Relaxed structures from a DFT study of Ru(CH3C(CH2)C(CH2)CH2)(CO)3 adsorbed on Ru(10-15)

They can include metastable forms and reference structures, such as a clean host or a free molecule. Learned potentials proposed many of the starting structures, and made any amorphous part.

A slab (C9H9O3Ru101), relaxed in rev-vdW-DF2 with the first 50 atoms held:
122
Lattice="14.2115 0 0 -6.4626 11.9131 0 0 0 25" pbc="T T F"
Ru 7.378 0.919 6
Ru 6.086 3.301 6
Ru 4.793 5.684 6
Ru 3.501 8.067 6
Ru 2.208 10.449 6
Ru 0.273 0.148 6.134
Ru -1.02 2.53 6.134
Ru -2.312 4.913 6.134
Ru -3.605 7.296 6.134
Ru -4.897 9.678 6.134
Ru 4.793 1.058 6.803
Ru 3.501 3.441 6.803
Ru 2.208 5.824 6.803
Ru 0.916 8.206 6.803
Ru -0.377 10.589 6.803
Ru 11.899 0.287 6.937
Ru 10.607 2.67 6.937
Ru 9.314 5.053 6.937
Ru 8.022 7.435 6.937
Ru 6.729 9.818 6.937
Ru 2.208 1.198 7.607
Ru 0.916 3.581 7.607
Ru -0.377 5.963 7.607
Ru -1.669 8.346 7.607
Ru -2.962 10.729 7.607
Ru 9.314 0.427 7.741
Ru 8.022 2.81 7.741
Ru 6.729 5.192 7.741
Ru 5.437 7.575 7.741
Ru 4.144 9.957 7.741
Ru -0.377 1.338 8.411
Ru -1.669 3.72 8.411
Ru -2.962 6.103 8.411
Ru -4.254 8.485 8.411
Ru -5.547 10.868 8.411
Ru 6.729 0.567 8.544
Ru 5.437 2.949 8.544
Ru 4.144 5.332 8.544
Ru 2.852 7.714 8.544
Ru 1.559 10.097 8.544
Ru 11.25 1.477 9.214
Ru 9.957 3.86 9.214
Ru 8.665 6.242 9.214
Ru 7.372 8.625 9.214
Ru 6.08 11.008 9.214
Ru 4.144 0.706 9.348
Ru 2.852 3.089 9.348
Ru 1.559 5.471 9.348
Ru 0.267 7.854 9.348
Ru -1.026 10.237 9.348
Ru 8.665 1.627 10.005
Ru 7.382 4.005 10.014
Ru 6.086 6.382 10.009
Ru 4.789 8.759 9.984
Ru 3.491 11.153 10.006
Ru 1.565 0.85 10.13
Ru 0.276 3.235 10.121
Ru -1.01 5.622 10.119
Ru -2.303 8.001 10.119
Ru -3.605 10.384 10.134
Ru 6.083 1.76 10.795
Ru 4.79 4.13 10.799
Ru 3.486 6.511 10.795
Ru 2.198 8.906 10.801
Ru 0.902 11.291 10.799
Ru 13.189 0.964 10.938
Ru 11.882 3.358 10.946
Ru 10.584 5.743 10.946
Ru 7.991 10.513 10.925
Ru 9.299 8.125 10.97
Ru 10.586 1.12 11.712
Ru 3.459 1.874 11.659
Ru 9.295 3.499 11.742
Ru 2.181 4.272 11.662
Ru 7.993 5.884 11.731
Ru 0.897 6.66 11.653
Ru 6.716 8.243 11.722
Ru -0.385 9.029 11.667
Ru 5.391 10.676 11.677
Ru -1.692 11.406 11.653
Ru 0.884 2.071 12.318
Ru -0.417 4.424 12.329
Ru -1.7 6.79 12.329
Ru -2.954 9.163 12.332
Ru -4.295 11.542 12.338
Ru 7.972 1.242 12.47
Ru 6.677 3.624 12.475
Ru 5.379 5.97 12.474
Ru 4.116 8.377 12.503
Ru 2.801 10.807 12.464
Ru 12.561 2.198 13.132
Ru 11.307 4.606 13.088
Ru 10.053 6.953 13.138
Ru 5.481 1.427 13.229
Ru 4.189 3.797 13.239
Ru 2.89 6.146 13.237
Ru 8.71 9.319 13.161
Ru 0.295 10.986 13.239
Ru 7.367 11.721 13.166
Ru 1.605 8.59 13.289
Ru 5.949 9.55 14.031
C 4.035 9.181 14.414
C 9.517 8.589 14.743
H 10.376 0.176 14.933
C 6.537 8.099 15.056
O 3.054 9.126 15.139
C 0.358 0.296 15.153
H 0.796 1.297 15.182
C 12.237 1.278 15.209
H 10.171 1.922 15.186
C 12.715 2.629 15.246
C 13.156 0.13 15.357
C 10.769 1.048 15.479
H -0.462 2.853 15.515
H 12.003 3.39 15.589
H -5.447 11.433 15.552
O 6.826 7.193 15.721
O -4.301 8.333 15.82
C 6.206 10.756 15.864
H 5.23 10.78 16.355
H 6.953 10.25 16.485
H 10.611 0.872 16.558

A slab (C9H9O3Ru101), relaxed in rev-vdW-DF2 with the first 50 atoms held:
122
Lattice="14.2115 0 0 -6.4626 11.9131 0 0 0 25" pbc="T T F"
Ru 7.378 0.919 6
Ru 6.086 3.301 6
Ru 4.793 5.684 6
Ru 3.501 8.067 6
Ru 2.208 10.449 6
Ru 0.273 0.148 6.134
Ru -1.02 2.53 6.134
Ru -2.312 4.913 6.134
Ru -3.605 7.296 6.134
Ru -4.897 9.678 6.134
Ru 4.793 1.058 6.803
Ru 3.501 3.441 6.803
Ru 2.208 5.824 6.803
Ru 0.916 8.206 6.803
Ru -0.377 10.589 6.803
Ru 11.899 0.287 6.937
Ru 10.607 2.67 6.937
Ru 9.314 5.053 6.937
Ru 8.022 7.435 6.937
Ru 6.729 9.818 6.937
Ru 2.208 1.198 7.607
Ru 0.916 3.581 7.607
Ru -0.377 5.963 7.607
Ru -1.669 8.346 7.607
Ru -2.962 10.729 7.607
Ru 9.314 0.427 7.741
Ru 8.022 2.81 7.741
Ru 6.729 5.192 7.741
Ru 5.437 7.575 7.741
Ru 4.144 9.957 7.741
Ru -0.377 1.338 8.411
Ru -1.669 3.72 8.411
Ru -2.962 6.103 8.411
Ru -4.254 8.485 8.411
Ru -5.547 10.868 8.411
Ru 6.729 0.567 8.544
Ru 5.437 2.949 8.544
Ru 4.144 5.332 8.544
Ru 2.852 7.714 8.544
Ru 1.559 10.097 8.544
Ru 11.25 1.477 9.214
Ru 9.957 3.86 9.214
Ru 8.665 6.242 9.214
Ru 7.372 8.625 9.214
Ru 6.08 11.008 9.214
Ru 4.144 0.706 9.348
Ru 2.852 3.089 9.348
Ru 1.559 5.471 9.348
Ru 0.267 7.854 9.348
Ru -1.026 10.237 9.348
Ru 8.669 1.617 10.011
Ru 7.376 4.002 10.008
Ru 6.086 6.376 10.014
Ru 4.78 8.76 10.007
Ru 3.493 11.157 10.025
Ru 1.567 0.85 10.124
Ru 0.274 3.239 10.115
Ru -1.009 5.621 10.113
Ru -2.315 7.993 10.113
Ru -3.608 10.383 10.123
Ru 6.082 1.759 10.796
Ru 4.789 4.12 10.796
Ru 3.492 6.52 10.793
Ru 2.2 8.893 10.786
Ru 0.913 11.281 10.803
Ru 13.179 0.992 10.945
Ru 11.87 3.37 10.947
Ru 10.584 5.735 10.944
Ru 8.005 10.506 10.892
Ru 9.295 8.135 10.959
Ru 2.179 4.278 11.646
Ru -0.419 9.024 11.607
Ru -1.71 11.419 11.64
Ru 10.596 1.129 11.707
Ru 3.464 1.875 11.658
Ru 9.289 3.493 11.745
Ru 8.018 5.874 11.707
Ru 0.891 6.671 11.654
Ru 6.742 8.256 11.716
Ru 5.407 10.68 11.722
Ru 0.907 2.072 12.322
Ru -0.428 4.415 12.336
Ru -1.701 6.783 12.328
Ru -2.973 9.168 12.327
Ru -4.285 11.55 12.339
Ru 7.949 1.243 12.473
Ru 6.685 3.601 12.469
Ru 5.397 5.956 12.514
Ru 4.134 8.383 12.521
Ru 2.818 10.82 12.553
Ru 12.613 2.233 13.124
Ru 11.302 4.591 13.092
Ru 10.023 7.004 13.137
Ru 5.463 1.428 13.228
Ru 4.165 3.777 13.235
Ru 2.854 6.164 13.23
Ru 8.675 9.305 13.183
Ru 7.399 11.753 13.158
Ru 1.594 8.562 13.296
Ru 0.217 10.962 13.25
C 5.677 7.741 13.91
Ru 6.02 9.655 13.922
O 5.864 6.721 14.58
C 3.027 11.508 14.649
H 10.342 0.274 14.737
C 8.952 8.133 14.729
C 13.249 0.665 14.766
H 8.561 0.074 14.983
C 0.807 9.632 15.035
C 3.274 10.162 15.106
H 0.568 10.726 15.235
C 2.183 9.204 15.3
H 0.015 9.019 15.481
C 4.642 9.839 15.529
O 8.88 7.75 15.839
O 12.942 0.987 15.859
H 3.26 7.392 15.88
H 5.141 10.711 15.987
H 1.509 7.359 16.2
C 2.399 8.004 16.199
H 4.728 8.952 16.166
H 2.588 8.316 17.242

A slab (C9H9O3Ru101), relaxed in rev-vdW-DF2 with the first 50 atoms held:
122
Lattice="14.2115 0 0 -6.4626 11.9131 0 0 0 25" pbc="T T F"
Ru 7.378 0.919 6
Ru 6.086 3.301 6
Ru 4.793 5.684 6
Ru 3.501 8.067 6
Ru 2.208 10.449 6
Ru 0.273 0.148 6.134
Ru -1.02 2.53 6.134
Ru -2.312 4.913 6.134
Ru -3.605 7.296 6.134
Ru -4.897 9.678 6.134
Ru 4.793 1.058 6.803
Ru 3.501 3.441 6.803
Ru 2.208 5.824 6.803
Ru 0.916 8.206 6.803
Ru -0.377 10.589 6.803
Ru 11.899 0.287 6.937
Ru 10.607 2.67 6.937
Ru 9.314 5.053 6.937
Ru 8.022 7.435 6.937
Ru 6.729 9.818 6.937
Ru 2.208 1.198 7.607
Ru 0.916 3.581 7.607
Ru -0.377 5.963 7.607
Ru -1.669 8.346 7.607
Ru -2.962 10.729 7.607
Ru 9.314 0.427 7.741
Ru 8.022 2.81 7.741
Ru 6.729 5.192 7.741
Ru 5.437 7.575 7.741
Ru 4.144 9.957 7.741
Ru -0.377 1.338 8.411
Ru -1.669 3.72 8.411
Ru -2.962 6.103 8.411
Ru -4.254 8.485 8.411
Ru -5.547 10.868 8.411
Ru 6.729 0.567 8.544
Ru 5.437 2.949 8.544
Ru 4.144 5.332 8.544
Ru 2.852 7.714 8.544
Ru 1.559 10.097 8.544
Ru 11.25 1.477 9.214
Ru 9.957 3.86 9.214
Ru 8.665 6.242 9.214
Ru 7.372 8.625 9.214
Ru 6.08 11.008 9.214
Ru 4.144 0.706 9.348
Ru 2.852 3.089 9.348
Ru 1.559 5.471 9.348
Ru 0.267 7.854 9.348
Ru -1.026 10.237 9.348
Ru 8.669 1.61 10.008
Ru 7.374 4.005 10.008
Ru 6.085 6.377 10.007
Ru 4.788 8.776 10.01
Ru 3.493 11.146 10.022
Ru 1.576 0.844 10.125
Ru 0.28 3.239 10.122
Ru -1.02 5.621 10.123
Ru -2.308 7.997 10.127
Ru -3.603 10.379 10.12
Ru 6.073 1.756 10.798
Ru 4.791 4.14 10.796
Ru 3.49 6.523 10.797
Ru 2.198 8.91 10.807
Ru 0.911 11.281 10.809
Ru 13.185 0.99 10.925
Ru 11.88 3.371 10.947
Ru 10.584 5.74 10.947
Ru 8.011 10.505 10.948
Ru 9.287 8.128 10.95
Ru 3.471 1.884 11.642
Ru 2.199 4.284 11.627
Ru -0.406 9.034 11.64
Ru 9.268 3.508 11.7
Ru 7.993 5.88 11.741
Ru 0.88 6.657 11.654
Ru 6.704 8.232 11.697
Ru -1.694 11.403 11.654
Ru 10.567 1.162 11.773
Ru 5.44 10.607 11.777
Ru 0.964 2.069 12.319
Ru -0.407 4.457 12.335
Ru -1.74 6.771 12.348
Ru -3.035 9.156 12.346
Ru -4.248 11.523 12.329
Ru 7.923 1.246 12.475
Ru 6.666 3.621 12.47
Ru 5.38 6.002 12.47
Ru 4.075 8.348 12.477
Ru 2.783 10.76 12.546
Ru 11.238 4.595 13.131
Ru 9.981 6.956 13.103
Ru 8.688 9.325 13.131
Ru 7.445 11.726 13.127
Ru 5.453 1.433 13.237
Ru 12.619 2.248 13.178
Ru 4.188 3.813 13.235
Ru 2.891 6.177 13.237
Ru 1.582 8.55 13.242
Ru 0.275 10.956 13.244
C 10.672 1.927 13.815
C 6.176 10.283 13.85
Ru 4.769 11.842 14.052
O 10.088 2.923 14.312
H 1.121 2.549 14.361
C 0.115 3.05 14.393
O 6.708 9.299 14.404
H 0.27 4.135 14.558
C 3.389 11.076 15.089
C 0.276 0.207 15.186
H 1.233 0.733 15.241
C -0.922 2.447 15.217
C 13.298 0.993 15.452
H -1.709 4.383 15.746
H 8.051 11.154 15.703
O 2.689 10.684 15.938
C 12.128 0.353 16.025
C -1.681 3.358 16.153
H 11.497 3.042 16.327
H 5.86 11.316 16.53
H 11.441 0.994 16.581
H -1.164 3.399 17.128

A slab (C9H9O3Ru101), relaxed in rev-vdW-DF2 with the first 50 atoms held:
122
Lattice="14.2115 0 0 -6.4626 11.9131 0 0 0 25" pbc="T T F"
Ru 7.378 0.919 6
Ru 6.086 3.301 6
Ru 4.793 5.684 6
Ru 3.501 8.067 6
Ru 2.208 10.449 6
Ru 0.273 0.148 6.134
Ru -1.02 2.53 6.134
Ru -2.312 4.913 6.134
Ru -3.605 7.296 6.134
Ru -4.897 9.678 6.134
Ru 4.793 1.058 6.803
Ru 3.501 3.441 6.803
Ru 2.208 5.824 6.803
Ru 0.916 8.206 6.803
Ru -0.377 10.589 6.803
Ru 11.899 0.287 6.937
Ru 10.607 2.67 6.937
Ru 9.314 5.053 6.937
Ru 8.022 7.435 6.937
Ru 6.729 9.818 6.937
Ru 2.208 1.198 7.607
Ru 0.916 3.581 7.607
Ru -0.377 5.963 7.607
Ru -1.669 8.346 7.607
Ru -2.962 10.729 7.607
Ru 9.314 0.427 7.741
Ru 8.022 2.81 7.741
Ru 6.729 5.192 7.741
Ru 5.437 7.575 7.741
Ru 4.144 9.957 7.741
Ru -0.377 1.338 8.411
Ru -1.669 3.72 8.411
Ru -2.962 6.103 8.411
Ru -4.254 8.485 8.411
Ru -5.547 10.868 8.411
Ru 6.729 0.567 8.544
Ru 5.437 2.949 8.544
Ru 4.144 5.332 8.544
Ru 2.852 7.714 8.544
Ru 1.559 10.097 8.544
Ru 11.25 1.477 9.214
Ru 9.957 3.86 9.214
Ru 8.665 6.242 9.214
Ru 7.372 8.625 9.214
Ru 6.08 11.008 9.214
Ru 4.144 0.706 9.348
Ru 2.852 3.089 9.348
Ru 1.559 5.471 9.348
Ru 0.267 7.854 9.348
Ru -1.026 10.237 9.348
Ru 8.667 1.618 10.01
Ru 7.375 4.005 10.01
Ru 6.087 6.382 10.019
Ru 4.792 8.768 10.021
Ru 3.488 11.154 10.02
Ru 1.572 0.848 10.123
Ru 0.274 3.239 10.11
Ru -1.013 5.611 10.118
Ru -2.319 7.991 10.113
Ru -3.604 10.374 10.116
Ru 6.085 1.76 10.795
Ru 4.786 4.123 10.801
Ru 3.495 6.523 10.797
Ru 2.207 8.891 10.786
Ru 0.911 11.281 10.803
Ru 13.181 0.999 10.938
Ru 10.585 5.743 10.941
Ru 7.993 10.505 10.913
Ru 11.881 3.352 10.962
Ru 9.294 8.13 10.962
Ru 0.885 6.656 11.644
Ru -0.423 9.022 11.599
Ru -1.693 11.412 11.638
Ru 10.585 1.129 11.706
Ru 3.47 1.878 11.652
Ru 9.287 3.493 11.743
Ru 2.179 4.28 11.652
Ru 8.022 5.873 11.711
Ru 5.395 10.676 11.717
Ru 6.715 8.252 11.793
Ru 0.905 2.077 12.323
Ru -1.707 6.782 12.325
Ru -2.968 9.162 12.331
Ru -4.231 11.549 12.334
Ru -0.44 4.378 12.352
Ru 7.954 1.249 12.469
Ru 6.681 3.599 12.473
Ru 5.39 5.961 12.518
Ru 4.114 8.411 12.518
Ru 2.787 10.797 12.55
Ru 12.605 2.175 13.149
Ru 11.272 4.604 13.098
Ru 10.049 6.957 13.128
Ru 7.509 11.778 13.085
Ru 5.464 1.429 13.227
Ru 4.163 3.78 13.239
Ru 2.855 6.166 13.232
Ru 8.701 9.345 13.189
Ru 1.554 8.524 13.275
Ru 0.226 10.961 13.259
C 6 7.79 13.823
Ru 5.988 9.777 13.992
O 6.054 6.765 14.507
C 6.112 11.74 14.491
C 2.827 11.308 14.699
H 10.1 0.111 14.842
C 9.226 8.506 14.819
O 12.16 0.852 15.025
C 0.642 9.437 15.025
H 1.873 11.739 15.039
C 3.102 9.957 15.134
C 2.012 9.009 15.327
H 0.354 10.5 15.279
H -0.159 8.774 15.369
C 4.479 9.62 15.548
H 3.061 7.152 15.816
O 9.465 8.099 15.892
H 4.575 8.615 15.97
H 1.314 7.145 16.163
C 2.216 7.771 16.174
H 4.848 10.375 16.259
H 2.435 8.036 17.224
